Relaxed surfaces of CaIn5O8 (R-3m)

Miller indices refer to the conventional cell with roughly a = 6.6 Å, c = 16.1 Å. A slab's termination, or an adsorbate's site, needn't be the most stable one. Unless it was free, the lattice is the bulk crystal's, which may come from another functional.

A (01-12) slab with In8 beyond the crystal's formula (Ca4In28O32), relaxed in r2SCAN:
64
Lattice="6.5418 0 0 0 13.0347 0 0 0 26.622" pbc="T T F"
In 1.657 5.527 7.401
In 1.654 0.801 7.464
In 4.898 7.875 8.167
In 4.898 11.549 8.396
O 6.365 6.055 8.583
O 6.364 0.357 8.686
In 4.898 1.83 8.84
In 4.896 4.593 8.82
O 3.436 6.129 8.836
O 3.43 0.31 8.925
In 1.823 9.821 9.731
In 1.723 3.215 9.939
Ca 0.086 6.53 10.831
O 4.896 8.052 10.832
O 4.891 11.491 10.868
O 4.915 1.613 11.028
O 4.922 4.888 10.995
In 3.367 6.518 10.965
Ca 0.077 13.024 10.96
In 3.372 0.002 11.079
O 1.822 8.038 11.1
O 1.812 4.965 11.21
O 1.821 11.532 11.203
O 1.811 1.533 11.305
In 4.883 9.762 12.025
In 4.895 3.257 12.291
O 0.216 6.517 13.185
O 3.262 6.519 13.2
In 1.692 8.172 13.209
O 0.191 0.003 13.332
O 3.295 0.002 13.336
In 1.697 4.888 13.311
O 0.098 9.774 13.286
O 3.202 9.773 13.29
In 1.697 11.405 13.311
In 1.701 1.605 13.413
O 0.131 3.257 13.422
O 3.177 3.259 13.437
In 5.04 6.519 14.331
In 5.052 0.014 14.597
O 1.582 8.243 15.317
O 1.582 4.811 15.412
O 1.572 11.278 15.419
O 1.571 1.738 15.522
In 0.022 9.774 15.543
O 5.013 4.888 15.627
O 5.02 8.163 15.594
In 0.026 3.258 15.657
Ca 3.316 9.787 15.662
O 5.039 1.724 15.79
Ca 3.307 3.246 15.791
O 5.044 11.32 15.754
In 1.67 6.561 16.683
In 1.57 12.99 16.891
O 6.505 9.466 17.697
O 6.499 3.647 17.786
In 5.039 5.183 17.802
In 5.037 7.946 17.782
O 3.57 9.419 17.936
O 3.57 3.721 18.039
In 5.037 11.262 18.226
In 5.037 1.901 18.455
In 1.736 4.249 19.221
In 1.739 8.975 19.158

A (01-12) slab with CaIn3O4 beyond the crystal's formula (Ca3In13O20), relaxed in r2SCAN:
36
Lattice="6.5174 0 0 0 6.5418 0 0 0 26.5033" pbc="T T F"
In 0 5.399 7.441
Ca 3.259 3.332 8.533
O 1.748 1.651 8.68
O 4.769 1.651 8.68
O 1.788 5.132 8.8
O 4.729 5.132 8.8
In 3.259 0.193 8.882
In 0 1.631 9.763
O 3.259 3.474 10.914
In 1.626 4.933 10.934
In 4.891 4.933 10.934
O 0 3.411 11.02
O 0 6.416 10.963
O 3.259 6.487 11.055
In 3.259 1.775 12.158
O 1.542 4.855 13.131
O 4.976 4.855 13.131
Ca 0 0.049 13.252
In 0 3.32 13.252
O 1.542 1.785 13.373
O 4.976 1.785 13.373
In 3.259 4.865 14.345
O 3.259 0.152 15.449
O 0 0.224 15.54
O 0 3.228 15.483
In 1.626 1.706 15.569
In 4.891 1.706 15.569
O 3.259 3.166 15.589
In 0 5.009 16.741
In 3.259 6.446 17.622
O 1.788 1.508 17.703
O 4.729 1.508 17.703
O 1.748 4.989 17.823
O 4.769 4.989 17.823
Ca 3.259 3.307 17.971
In 0 1.24 19.062

A (01-12) slab with In10 beyond the crystal's formula (Ca4In30O32), relaxed in r2SCAN:
66
Lattice="9.2343 0 0 0.0346 9.2342 0 0 0 28.8712" pbc="T T F"
In 2.489 7.079 8.114
In 0.825 1.517 8.517
In 6.169 5.446 8.514
In 2.538 4.54 9.61
In 9.193 7.134 9.625
O 8.821 0.129 9.799
O 4.77 4.189 9.773
In 6.721 0.121 9.934
In 4.748 2.09 9.932
O 2.604 2.322 9.945
O 6.978 7.213 9.961
In 8.261 3.627 10.898
In 3.379 7.965 10.987
O 2.386 4.538 11.93
O 9.194 6.977 11.936
Ca 4.729 4.644 12.044
Ca 0.007 0.074 12.082
In 2.363 2.344 12.125
O 4.585 2.299 12.098
O 6.942 9.202 12.1
In 7.005 6.989 12.153
O 2.329 0.152 12.294
O 0.198 2.369 12.297
O 7.027 4.826 12.298
O 4.815 6.969 12.295
In 1.179 5.763 13.169
In 5.763 1.149 13.382
In 2.314 0.014 14.435
O 0.111 0.136 14.429
O 2.303 2.275 14.355
In 0.052 2.352 14.436
O 9.227 4.568 14.443
In 7.024 4.69 14.436
O 4.821 4.778 14.364
O 6.951 6.944 14.407
In 4.686 6.969 14.436
O 7.035 2.428 14.516
O 2.422 6.993 14.464
O 4.551 9.159 14.507
In 3.575 3.554 15.489
In 8.194 8.175 15.702
O 9.14 2.334 16.574
O 7.009 4.551 16.577
O 4.558 6.969 16.577
O 2.346 9.111 16.573
In 6.975 2.359 16.746
In 2.368 6.949 16.718
Ca 4.609 0.06 16.827
O 4.753 2.404 16.774
Ca 0.096 4.629 16.789
O 2.431 4.736 16.771
O 6.952 0.166 16.941
O 0.179 6.961 16.936
In 5.994 5.972 17.885
In 1.078 1.076 17.973
O 6.734 2.381 18.926
In 4.59 2.613 18.939
In 2.617 4.582 18.937
O 2.395 6.725 18.91
O 4.568 0.515 19.098
O 0.517 4.574 19.073
In 0.18 6.804 19.246
In 6.8 0.163 19.261
In 8.513 3.186 20.354
In 3.204 8.491 20.358
In 6.884 6.858 20.757

A (01-12) slab with In4 beyond the crystal's formula (Ca6In34O48), relaxed in r2SCAN:
88
Lattice="6.5418 0 0 0 13.0347 0 0 0 31.2391" pbc="T T F"
In 1.695 12.894 7.417
In 4.937 1.694 8.507
In 4.933 8.157 8.708
O 6.38 12.908 8.698
O 3.529 9.807 8.822
In 4.985 11.338 8.944
O 3.497 12.92 8.925
O 6.438 9.759 8.997
In 1.888 3.234 9.731
In 1.762 9.801 9.908
Ca 0.095 6.428 10.863
Ca 0.099 0.084 10.966
O 4.914 1.583 10.979
In 3.372 0.054 11.055
O 4.962 5.001 11.133
O 1.852 8.006 11.076
O 4.942 8.016 11.065
O 4.929 11.535 11.121
O 1.834 1.55 11.236
O 1.887 5.03 11.169
In 3.473 6.47 11.184
O 1.801 11.501 11.172
In 4.913 3.254 12.174
In 4.929 9.761 12.172
O 3.248 -0.001 13.324
In 1.717 1.634 13.35
In 1.69 4.883 13.308
O 0.235 6.519 13.256
In 1.679 8.138 13.269
O 3.153 9.757 13.31
In 1.705 11.418 13.311
O 0.247 0.009 13.352
O 0.166 3.259 13.417
O 3.176 3.274 13.38
O 3.234 6.535 13.368
O 0.176 9.769 13.386
In 5.039 0.006 14.504
In 5.068 6.509 14.495
O 1.627 1.73 15.541
O 1.601 4.818 15.512
O 1.606 8.214 15.487
O 1.633 11.312 15.505
In 0.064 3.262 15.626
Ca 3.343 3.293 15.648
Ca 3.346 9.742 15.591
In 0.082 9.772 15.613
O 5.055 1.723 15.734
O 5.087 8.217 15.727
O 5.061 11.305 15.698
O 5.082 4.821 15.752
In 1.621 6.525 16.744
In 1.649 13.029 16.735
O 6.523 9.776 17.822
O 3.441 0.001 17.915
In 4.983 1.617 17.928
O 3.536 3.278 17.929
O 6.512 3.265 17.854
O 3.455 6.5 17.872
In 4.999 8.151 17.931
O 3.512 9.761 17.859
In 4.971 11.401 17.889
O 6.441 13.026 17.887
In 5.009 4.896 17.97
O 6.453 6.516 17.983
In 1.759 3.274 19.067
In 1.776 9.781 19.065
O 4.854 11.485 20.003
O 1.76 1.499 20.118
O 4.887 1.534 20.067
In 3.215 6.565 20.055
O 1.726 8.034 20.107
O 4.801 8.005 20.071
O 1.746 5.019 20.174
O 4.837 5.029 20.163
In 3.317 12.981 20.184
O 1.774 11.451 20.261
Ca 0.048 12.95 20.273
Ca 0.051 6.607 20.376
In 4.926 3.233 21.331
In 4.8 9.801 21.508
O 0.25 3.276 22.242
O 3.192 0.115 22.314
In 1.703 1.696 22.295
O 3.159 3.228 22.417
O 0.309 0.127 22.541
In 1.755 4.877 22.531
In 1.751 11.341 22.733
In 4.993 0.14 23.822

A (01-12) slab with CaIn5O2 beyond the crystal's formula (Ca6In30O42), relaxed in r2SCAN:
78
Lattice="9.2343 0 0 0.0346 9.2342 0 0 0 28.8712" pbc="T T F"
In 1.924 0.238 7.566
In 4.88 6.541 7.566
O 3.005 7.594 7.849
In 3.732 3.654 8.618
In 8.303 8.335 8.618
Ca 4.618 0.001 9.746
Ca 0.044 4.644 9.692
In 2.441 7.031 9.818
O 2.323 0.031 9.892
O 9.131 2.398 9.87
O 7.032 4.505 9.87
O 4.675 6.94 9.892
O 6.933 0.242 9.998
O 4.868 2.315 9.998
O 2.355 4.838 9.955
O 0.247 6.954 9.955
In 7.042 2.416 10.063
In 1.098 1.214 11.027
In 5.853 5.711 11.027
In 6.928 0.005 12.14
O 4.744 0.126 12.104
In 4.63 2.311 12.14
In 2.359 4.674 12.086
O 0.167 4.766 12.087
O 2.321 6.912 12.098
In 0.083 6.959 12.086
O 6.88 2.255 12.242
O 2.41 2.437 12.229
O 4.546 4.503 12.164
O 7.081 7.018 12.229
O 9.154 9.147 12.164
In 8.195 3.565 13.331
In 3.563 8.15 13.316
O 4.524 2.333 14.339
O 2.351 4.542 14.301
O 9.186 6.951 14.301
O 6.984 9.132 14.339
Ca 0.035 0.034 14.436
In 2.331 2.363 14.436
Ca 4.669 4.652 14.436
In 7.007 6.94 14.436
O 2.354 0.171 14.532
O 4.814 6.97 14.532
O 0.152 2.353 14.57
O 6.988 4.761 14.57
In 1.143 5.739 15.54
In 5.775 1.154 15.555
O 2.257 2.285 16.642
O 6.928 6.866 16.642
O 2.458 7.049 16.629
In 2.375 0.064 16.731
O 0.184 0.157 16.708
O 4.792 4.8 16.708
In 4.708 6.992 16.731
In 0.021 2.344 16.785
O 7.017 2.391 16.773
O 9.171 4.537 16.784
In 6.979 4.629 16.785
O 4.594 9.177 16.767
In 3.485 3.592 17.844
In 8.24 8.089 17.844
In 2.296 6.887 18.809
O 9.091 2.349 18.916
O 6.983 4.465 18.916
O 4.47 6.988 18.873
O 2.405 9.061 18.873
O 6.98 0.037 18.979
O 4.663 2.363 18.979
O 2.306 4.799 19.001
O 0.207 6.905 19.001
Ca 4.685 0.068 19.126
In 6.897 2.272 19.053
Ca 0.06 4.659 19.18
In 1.035 0.968 20.254
In 5.606 5.649 20.254
O 6.333 1.709 21.022
In 4.458 2.762 21.306
In 7.414 9.065 21.306

A (01-12) slab with CaIn7O4 beyond the crystal's formula (Ca6In32O44), relaxed in r2SCAN:
82
Lattice="6.5418 0 0 0 13.0347 0 0 0 31.2391" pbc="T T F"
In 1.662 0 7.412
In 4.926 1.721 8.631
In 4.926 11.314 8.631
O 6.359 0 8.693
O 3.475 0 8.928
In 1.879 3.228 9.768
In 1.879 9.807 9.768
Ca 0.105 0 10.928
Ca 0.113 6.517 10.861
In 3.392 0 11.045
O 4.938 1.55 11.048
O 4.938 11.485 11.048
O 4.984 5.044 11.141
O 4.984 7.991 11.141
O 1.843 1.526 11.235
O 1.901 5.049 11.189
O 1.901 7.986 11.189
O 1.843 11.508 11.235
In 3.497 6.517 11.277
In 4.914 3.274 12.143
In 4.914 9.761 12.143
In 1.72 1.622 13.323
In 1.681 4.881 13.303
O 0.24 6.517 13.303
In 1.681 8.154 13.303
In 1.72 11.412 13.323
O 0.25 0 13.371
O 3.272 0 13.367
O 0.162 3.255 13.417
O 3.177 3.273 13.361
O 0.162 9.78 13.417
O 3.177 9.762 13.361
O 3.245 6.517 13.463
In 5.052 0 14.505
In 5.082 6.517 14.521
O 1.631 1.717 15.52
O 1.597 4.805 15.506
O 1.597 8.229 15.506
O 1.631 11.318 15.52
In 0.073 3.245 15.62
Ca 3.344 3.285 15.62
Ca 3.344 9.75 15.62
In 0.073 9.789 15.62
O 5.058 1.717 15.719
O 5.091 4.805 15.733
O 5.091 8.229 15.733
O 5.058 11.318 15.719
In 1.636 0 16.734
In 1.607 6.517 16.718
O 6.527 3.255 17.822
O 3.444 6.517 17.776
O 6.527 9.78 17.822
O 3.416 0 17.873
O 6.438 0 17.868
In 4.969 1.622 17.916
O 3.511 3.273 17.878
In 5.007 4.881 17.936
O 6.448 6.517 17.936
In 5.007 8.154 17.936
O 3.511 9.762 17.878
In 4.969 11.412 17.916
In 1.774 3.274 19.096
In 1.774 9.761 19.096
O 4.846 1.526 20.004
In 3.191 6.517 19.962
O 4.846 11.508 20.004
O 1.704 5.044 20.098
O 4.787 5.049 20.051
O 1.704 7.991 20.098
O 4.787 7.986 20.051
In 3.296 0 20.194
O 1.75 1.55 20.191
O 1.75 11.485 20.191
Ca 0.041 0 20.311
Ca 0.033 6.517 20.378
In 4.809 3.228 21.471
In 4.809 9.807 21.471
O 3.213 0 22.312
O 0.329 0 22.546
In 1.762 1.721 22.608
In 1.762 11.314 22.608
In 5.026 0 23.827

A (01-12) slab with CaIn9O4 beyond the crystal's formula (Ca6In34O44), relaxed in r2SCAN:
84
Lattice="6.5418 0 0 0 13.0347 0 0 0 31.2391" pbc="T T F"
In 1.704 12.691 7.426
In 4.958 1.687 8.512
In 4.395 8.384 8.599
In 4.973 11.304 8.733
O 6.404 12.897 8.691
O 3.501 12.921 8.906
In 1.859 3.22 9.725
In 1.91 9.799 9.867
Ca 0.095 0.022 10.943
Ca 0.068 6.506 10.867
O 4.905 8.109 10.936
In 3.386 0.015 11.031
O 4.926 1.562 10.981
O 4.931 11.467 11.022
O 1.845 5.049 11.146
O 4.949 5.049 11.125
O 1.836 1.516 11.211
In 3.439 6.502 11.159
O 1.831 8.007 11.189
O 1.821 11.492 11.224
In 4.903 3.269 12.124
In 4.945 9.774 12.202
In 1.714 1.624 13.311
O 3.165 3.278 13.335
In 1.671 4.889 13.274
O 0.21 6.535 13.263
In 1.69 8.142 13.318
In 1.725 11.415 13.337
O 3.271 13.03 13.325
O 0.154 3.258 13.386
O 3.244 6.532 13.366
O 0.179 9.775 13.434
O 3.182 9.757 13.361
O 0.245 13.028 13.352
In 5.057 6.527 14.501
In 5.046 13.025 14.506
O 1.622 1.724 15.504
O 1.595 4.819 15.479
O 1.615 8.217 15.519
O 1.64 11.315 15.53
In 0.061 3.256 15.592
Ca 3.335 3.288 15.602
Ca 3.353 9.747 15.637
In 0.085 9.779 15.647
O 5.048 1.719 15.709
O 5.074 4.818 15.72
O 5.066 11.311 15.735
O 5.094 8.216 15.76
In 1.642 0.01 16.733
In 1.631 6.508 16.739
O 6.509 3.26 17.805
O 3.418 0.005 17.914
O 6.444 0.006 17.887
In 4.963 1.62 17.902
O 3.506 3.277 17.878
In 4.999 4.893 17.921
O 3.444 6.503 17.873
O 3.524 9.757 17.904
O 6.534 9.777 17.854
In 4.974 11.41 17.928
O 6.478 6.5 17.976
In 5.017 8.146 17.966
In 1.743 3.261 19.037
In 1.785 9.766 19.116
O 4.867 1.543 20.015
O 4.852 11.518 20.028
O 4.858 5.028 20.05
In 3.25 6.533 20.08
O 1.74 7.985 20.114
O 4.843 7.986 20.093
O 1.758 1.567 20.217
In 3.302 13.02 20.208
O 1.783 4.925 20.303
O 1.762 11.472 20.258
Ca 0.052 13.013 20.296
Ca 0.079 6.529 20.372
In 4.779 3.236 21.372
In 4.83 9.815 21.514
O 3.188 0.114 22.333
O 0.284 0.138 22.548
In 1.716 1.731 22.506
In 2.294 4.651 22.64
In 1.73 11.347 22.727
In 4.984 0.344 23.813

A (01-12) slab with In8O4 beyond the crystal's formula (Ca4In28O36), relaxed in r2SCAN:
68
Lattice="6.5418 0 0 0 13.0347 0 0 0 26.622" pbc="T T F"
In 1.672 0.321 7.34
In 1.676 6.316 7.363
In 4.889 11.495 8.342
In 4.889 8.108 8.443
O 6.377 0.177 8.642
O 6.37 6.376 8.656
O 3.526 3.27 8.759
O 3.451 0.188 8.881
In 4.972 1.723 8.918
O 6.459 3.271 8.913
In 4.97 4.82 8.91
O 3.458 6.361 8.907
In 1.837 9.766 9.75
In 1.764 3.265 9.923
Ca 0.087 6.591 10.937
O 4.899 8.106 10.894
O 4.893 11.454 10.884
Ca 0.091 12.953 10.917
In 3.37 6.557 11.05
In 3.353 12.987 11.014
O 4.916 1.523 11.087
O 1.792 1.551 11.149
O 4.919 4.984 11.081
O 1.796 4.974 11.156
O 1.826 8.055 11.202
O 1.82 11.48 11.192
In 4.891 9.784 12.11
In 4.909 3.256 12.23
O 3.234 0.002 13.251
In 1.697 1.629 13.311
In 1.687 4.907 13.307
O 0.202 6.52 13.275
O 3.264 6.512 13.283
In 1.697 8.147 13.311
O 0.129 9.782 13.339
O 3.191 9.774 13.347
In 1.706 11.386 13.315
O 0.241 13.03 13.268
O 0.159 3.257 13.371
O 3.152 3.263 13.354
In 5.026 0.003 14.392
In 5.044 6.509 14.512
O 1.573 4.814 15.43
O 1.567 8.238 15.42
O 1.601 1.708 15.473
O 5.019 1.736 15.535
O 1.597 11.32 15.466
O 5.016 11.31 15.541
In 0.04 3.306 15.608
In 0.023 9.736 15.572
Ca 3.302 3.34 15.705
O 5.042 4.839 15.738
O 5.036 8.187 15.728
Ca 3.306 9.703 15.685
In 1.629 13.029 16.699
In 1.556 6.527 16.872
In 4.963 1.536 17.704
O 6.483 3.071 17.741
O 6.476 9.933 17.715
In 4.964 11.473 17.712
O 3.476 13.023 17.709
O 6.409 13.024 17.863
O 3.558 3.082 17.98
O 3.565 9.917 17.966
In 5.046 8.185 18.179
In 5.046 4.798 18.28
In 1.721 2.937 19.282
In 1.717 9.977 19.259
